Relaxed surfaces of AgNiCo4S8 (F-43m)

Miller indices refer to the conventional cell with roughly a = 9.6 Å. A slab's termination, or an adsorbate's site, needn't be the most stable one. Unless it was free, the lattice is the bulk crystal's, which may come from another functional.

A (100) slab (4 Ag, 16 Co, 4 Ni and 32 S atoms), relaxed in RPBE with the first 30 atoms held:
56
Lattice="6.8285 0 0 0 13.6565 0 0 0 22.9502" pbc="T T F"
Ag 0 0 5.878
Ag 0 6.828 5.878
S 3.414 1.909 7.227
S 0 2.012 7.153
S 0 4.817 7.153
S 3.414 4.92 7.227
S 3.414 8.737 7.227
S 0 8.84 7.153
S 0 11.646 7.153
S 3.414 11.748 7.227
Co 1.775 3.414 7.294
Co 5.054 3.414 7.294
Co 1.775 10.243 7.294
Co 5.054 10.243 7.294
Ni 3.414 0 8.364
Ni 3.414 6.828 8.364
S 1.448 3.414 9.388
S 5.381 3.414 9.388
S 1.448 10.243 9.388
S 5.381 10.243 9.388
Co 0 1.711 9.569
Co 0 5.118 9.569
Co 0 8.539 9.569
Co 0 11.946 9.569
S 1.565 0 9.672
S 5.263 0 9.672
S 1.565 6.828 9.672
S 5.263 6.828 9.672
Ag 3.414 3.415 10.778
Ag 3.414 10.243 10.778
S 0 1.552 11.851
S 0 5.277 11.851
S 0 8.38 11.851
S 0 12.106 11.851
Co 1.725 0 11.989
Co 5.104 0 11.989
Co 1.725 6.829 11.989
Co 5.104 6.829 11.989
S 3.414 1.406 12.084
S 3.414 5.423 12.084
S 3.414 8.234 12.084
S 3.414 12.251 12.084
Ni 0 3.415 13.147
Ni 0 10.243 13.147
Co 3.414 1.733 14.164
S 1.919 3.416 14.249
S 4.909 3.416 14.249
Co 3.414 5.099 14.164
Co 3.414 8.561 14.164
S 1.919 10.244 14.249
S 4.909 10.244 14.249
Co 3.414 11.927 14.164
S 1.96 0.002 14.322
S 4.869 0.002 14.322
S 1.96 6.83 14.322
S 4.869 6.83 14.322

A (100) slab (4 Ag, 16 Co, 4 Ni and 32 S atoms), relaxed in RPBE with the first 40 atoms held:
56
Lattice="6.8285 0 0 0 13.6565 0 0 0 22.9502" pbc="T T F"
S 1.955 0.002 6.105
S 4.873 0.002 6.105
S 1.912 3.416 6.118
S 4.916 3.416 6.118
S 1.955 6.83 6.105
S 4.873 6.83 6.105
S 1.912 10.244 6.118
S 4.916 10.244 6.118
Co 3.414 1.733 6.209
Co 3.414 5.099 6.208
Co 3.414 8.562 6.209
Co 3.414 11.927 6.208
Ni 0 3.415 7.244
Ni 0 10.243 7.244
S 3.414 1.448 8.281
S 3.414 5.381 8.281
S 3.414 8.276 8.281
S 3.414 12.209 8.281
Co 1.711 0 8.462
Co 5.118 0 8.462
Co 1.711 6.829 8.462
Co 5.118 6.829 8.462
S 0 1.565 8.565
S 0 5.264 8.565
S 0 8.394 8.565
S 0 12.092 8.565
Ag 3.414 3.415 9.672
Ag 3.414 10.243 9.672
S 1.565 0 10.778
S 5.263 0 10.778
S 1.565 6.828 10.778
S 5.263 6.828 10.778
Co 0 1.711 10.881
Co 0 5.118 10.881
Co 0 8.539 10.881
Co 0 11.946 10.881
S 1.448 3.414 11.062
S 5.381 3.414 11.062
S 1.448 10.243 11.062
S 5.381 10.243 11.062
Ni 3.414 0 12.083
Ni 3.414 6.828 12.083
S 3.414 1.907 13.223
Co 1.777 3.414 13.154
Co 5.052 3.414 13.154
S 3.414 4.921 13.223
S 3.414 8.735 13.223
Co 1.777 10.242 13.154
Co 5.052 10.242 13.154
S 3.414 11.749 13.223
S 0 2.012 13.295
S 0 4.817 13.295
S 0 8.84 13.295
S 0 11.645 13.295
Ag 0 0 14.566
Ag 0 6.828 14.566

A (100) slab with H added as an adsorbate (4 Ag, 16 Co, 1 H, 4 Ni and 32 S atoms), relaxed in RPBE with the first 30 atoms held:
57
Lattice="6.8285 0 0 0 13.6565 0 0 0 22.9502" pbc="T T F"
Ag 0 0 5.878
Ag 0 6.828 5.878
S 3.414 1.909 7.227
S 0 2.012 7.153
S 0 4.817 7.153
S 3.414 4.92 7.227
S 3.414 8.737 7.227
S 0 8.84 7.153
S 0 11.646 7.153
S 3.414 11.748 7.227
Co 1.775 3.414 7.294
Co 5.054 3.414 7.294
Co 1.775 10.243 7.294
Co 5.054 10.243 7.294
Ni 3.414 0 8.364
Ni 3.414 6.828 8.364
S 1.448 3.414 9.388
S 5.381 3.414 9.388
S 1.448 10.243 9.388
S 5.381 10.243 9.388
Co 0 1.711 9.569
Co 0 5.118 9.569
Co 0 8.539 9.569
Co 0 11.946 9.569
S 1.565 0 9.672
S 5.263 0 9.672
S 1.565 6.828 9.672
S 5.263 6.828 9.672
Ag 3.414 3.415 10.778
Ag 3.414 10.243 10.778
S 6.819 8.393 11.837
S 6.818 12.093 11.837
S 0.003 1.545 11.852
S 0.003 5.284 11.852
Co 5.104 0.002 11.973
Co 1.725 6.839 12.001
Co 5.104 6.827 11.973
Co 1.725 13.647 12.001
S 3.408 1.401 12.081
S 3.408 5.428 12.081
S 3.418 8.242 12.115
S 3.417 12.244 12.115
Ni 0.009 3.415 13.136
Ni 6.726 10.243 13.094
Co 3.422 1.74 14.16
S 1.921 3.414 14.242
S 4.917 3.414 14.228
Co 3.422 5.089 14.159
Co 3.445 8.509 14.219
Co 3.445 11.977 14.219
S 4.884 0.005 14.314
S 4.884 6.823 14.313
S 1.858 10.243 14.322
S 4.883 10.242 14.323
S 1.963 0.019 14.355
S 1.963 6.81 14.355
H 1.415 10.24 15.608

A (100) slab with H added as an adsorbate (4 Ag, 16 Co, 1 H, 4 Ni and 32 S atoms), relaxed in RPBE with the first 30 atoms held:
57
Lattice="6.8285 0 0 0 13.6565 0 0 0 22.9502" pbc="T T F"
Ag 0 0 5.878
Ag 0 6.828 5.878
S 3.414 1.909 7.227
S 0 2.012 7.153
S 0 4.817 7.153
S 3.414 4.92 7.227
S 3.414 8.737 7.227
S 0 8.84 7.153
S 0 11.646 7.153
S 3.414 11.748 7.227
Co 1.775 3.414 7.294
Co 5.054 3.414 7.294
Co 1.775 10.243 7.294
Co 5.054 10.243 7.294
Ni 3.414 0 8.364
Ni 3.414 6.828 8.364
S 1.448 3.414 9.388
S 5.381 3.414 9.388
S 1.448 10.243 9.388
S 5.381 10.243 9.388
Co 0 1.711 9.569
Co 0 5.118 9.569
Co 0 8.539 9.569
Co 0 11.946 9.569
S 1.565 0 9.672
S 5.263 0 9.672
S 1.565 6.828 9.672
S 5.263 6.828 9.672
Ag 3.414 3.415 10.778
Ag 3.414 10.243 10.778
S 0.007 5.286 11.848
S 0.007 8.371 11.847
S 0.001 1.55 11.852
S 0 12.107 11.852
Co 1.727 0 11.989
Co 5.107 0 11.983
Co 1.723 6.829 11.969
Co 5.111 6.829 11.988
S 3.416 1.404 12.079
S 3.412 5.418 12.093
S 3.412 8.239 12.093
S 3.416 12.253 12.079
Ni 0.014 3.405 13.133
Ni 0.013 10.251 13.133
Co 3.412 1.729 14.158
S 1.936 3.429 14.233
S 4.928 3.38 14.246
Co 3.442 5.038 14.194
Co 3.439 8.619 14.193
S 1.935 10.23 14.233
S 4.926 10.277 14.245
Co 3.412 11.929 14.159
S 1.949 0.001 14.329
S 4.866 0.001 14.328
S 1.977 6.828 14.328
S 4.901 6.829 14.344
H 6.193 6.822 14.821

A (100) slab with OH added as an adsorbate (4 Ag, 16 Co, 1 H, 4 Ni, 1 O and 32 S atoms), relaxed in RPBE with the first 40 atoms held:
58
Lattice="6.8285 0 0 0 13.6565 0 0 0 22.9502" pbc="T T F"
S 1.955 0.002 6.105
S 4.873 0.002 6.105
S 1.912 3.416 6.118
S 4.916 3.416 6.118
S 1.955 6.83 6.105
S 4.873 6.83 6.105
S 1.912 10.244 6.118
S 4.916 10.244 6.118
Co 3.414 1.733 6.209
Co 3.414 5.099 6.208
Co 3.414 8.562 6.209
Co 3.414 11.927 6.208
Ni 0 3.415 7.244
Ni 0 10.243 7.244
S 3.414 1.448 8.281
S 3.414 5.381 8.281
S 3.414 8.276 8.281
S 3.414 12.209 8.281
Co 1.711 0 8.462
Co 5.118 0 8.462
Co 1.711 6.829 8.462
Co 5.118 6.829 8.462
S 0 1.565 8.565
S 0 5.264 8.565
S 0 8.394 8.565
S 0 12.092 8.565
Ag 3.414 3.415 9.672
Ag 3.414 10.243 9.672
S 1.565 0 10.778
S 5.263 0 10.778
S 1.565 6.828 10.778
S 5.263 6.828 10.778
Co 0 1.711 10.881
Co 0 5.118 10.881
Co 0 8.539 10.881
Co 0 11.946 10.881
S 1.448 3.414 11.062
S 5.381 3.414 11.062
S 1.448 10.243 11.062
S 5.381 10.243 11.062
Ni 3.408 0.005 12.098
Ni 3.408 6.824 12.098
Co 1.757 10.243 13.134
S 0.017 1.929 13.178
S 3.468 1.905 13.241
Co 5.113 3.414 13.153
S 0.017 4.9 13.177
S 3.47 4.923 13.238
Co 5.103 10.242 13.168
Co 1.749 3.415 13.265
S 3.425 8.748 13.258
S 0.049 8.769 13.279
S 0.049 11.716 13.278
S 3.426 11.737 13.258
Ag 1.471 0.056 14.134
Ag 1.472 6.772 14.134
O 1.623 3.418 15.18
H 2.521 3.416 15.553

A (100) slab with OH added as an adsorbate (4 Ag, 16 Co, 1 H, 4 Ni, 1 O and 32 S atoms), relaxed in RPBE with the first 30 atoms held:
58
Lattice="6.8285 0 0 0 13.6565 0 0 0 22.9502" pbc="T T F"
Ag 0 0 5.878
Ag 0 6.828 5.878
S 3.414 1.909 7.227
S 0 2.012 7.153
S 0 4.817 7.153
S 3.414 4.92 7.227
S 3.414 8.737 7.227
S 0 8.84 7.153
S 0 11.646 7.153
S 3.414 11.748 7.227
Co 1.775 3.414 7.294
Co 5.054 3.414 7.294
Co 1.775 10.243 7.294
Co 5.054 10.243 7.294
Ni 3.414 0 8.364
Ni 3.414 6.828 8.364
S 1.448 3.414 9.388
S 5.381 3.414 9.388
S 1.448 10.243 9.388
S 5.381 10.243 9.388
Co 0 1.711 9.569
Co 0 5.118 9.569
Co 0 8.539 9.569
Co 0 11.946 9.569
S 1.565 0 9.672
S 5.263 0 9.672
S 1.565 6.828 9.672
S 5.263 6.828 9.672
Ag 3.414 3.415 10.778
Ag 3.414 10.243 10.778
S 0.012 5.282 11.849
S 0.012 8.376 11.849
S 6.818 1.551 11.852
S 6.818 12.106 11.852
Co 1.715 0 11.991
Co 5.093 0 11.99
Co 1.737 6.829 11.959
Co 5.143 6.829 12.008
S 3.404 1.407 12.084
S 3.429 5.421 12.101
S 3.429 8.237 12.101
S 3.403 12.251 12.084
Ni 6.811 3.403 13.135
Ni 6.811 10.254 13.135
Co 3.394 1.73 14.165
S 1.9 3.407 14.233
Co 3.398 5.049 14.202
Co 3.397 8.609 14.202
S 1.9 10.251 14.234
Co 3.394 11.927 14.165
S 1.94 0.001 14.327
S 4.851 0.001 14.325
S 4.897 3.4 14.257
S 1.942 6.829 14.309
S 4.785 6.829 14.32
S 4.896 10.258 14.257
H 0.065 6.829 15.034
O 5.977 6.83 15.46

A (100) slab (4 Ag, 16 Co, 4 Ni and 32 S atoms), relaxed in RPBE with the first 40 atoms held:
56
Lattice="6.8285 0 0 0 13.6565 0 0 0 22.9502" pbc="T T F"
S 1.955 0.002 6.105
S 4.873 0.002 6.105
S 1.912 3.416 6.118
S 4.916 3.416 6.118
S 1.955 6.83 6.105
S 4.873 6.83 6.105
S 1.912 10.244 6.118
S 4.916 10.244 6.118
Co 3.414 1.733 6.209
Co 3.414 5.099 6.208
Co 3.414 8.562 6.209
Co 3.414 11.927 6.208
Ni 0 3.415 7.244
Ni 0 10.243 7.244
S 3.414 1.448 8.281
S 3.414 5.381 8.281
S 3.414 8.276 8.281
S 3.414 12.209 8.281
Co 1.711 0 8.462
Co 5.118 0 8.462
Co 1.711 6.829 8.462
Co 5.118 6.829 8.462
S 0 1.565 8.565
S 0 5.264 8.565
S 0 8.394 8.565
S 0 12.092 8.565
Ag 3.414 3.415 9.672
Ag 3.414 10.243 9.672
S 1.565 0 10.778
S 5.263 0 10.778
S 1.565 6.828 10.778
S 5.263 6.828 10.778
Co 0 1.711 10.881
Co 0 5.118 10.881
Co 0 8.539 10.881
Co 0 11.946 10.881
S 1.448 3.414 11.062
S 5.381 3.414 11.062
S 1.448 10.243 11.062
S 5.381 10.243 11.062
Ni 3.415 -0.001 12.081
Ni 3.415 6.829 12.081
Co 1.748 3.414 13.136
Co 1.752 10.243 13.135
Co 5.096 3.414 13.172
Co 5.098 10.243 13.171
S 0.035 1.945 13.275
S 3.421 1.918 13.26
S 0.035 4.883 13.275
S 3.421 4.91 13.26
S 3.425 8.747 13.258
S 0.039 8.773 13.276
S 0.039 11.712 13.276
S 3.425 11.738 13.258
Ag 1.501 0.001 14.095
Ag 1.5 6.827 14.094
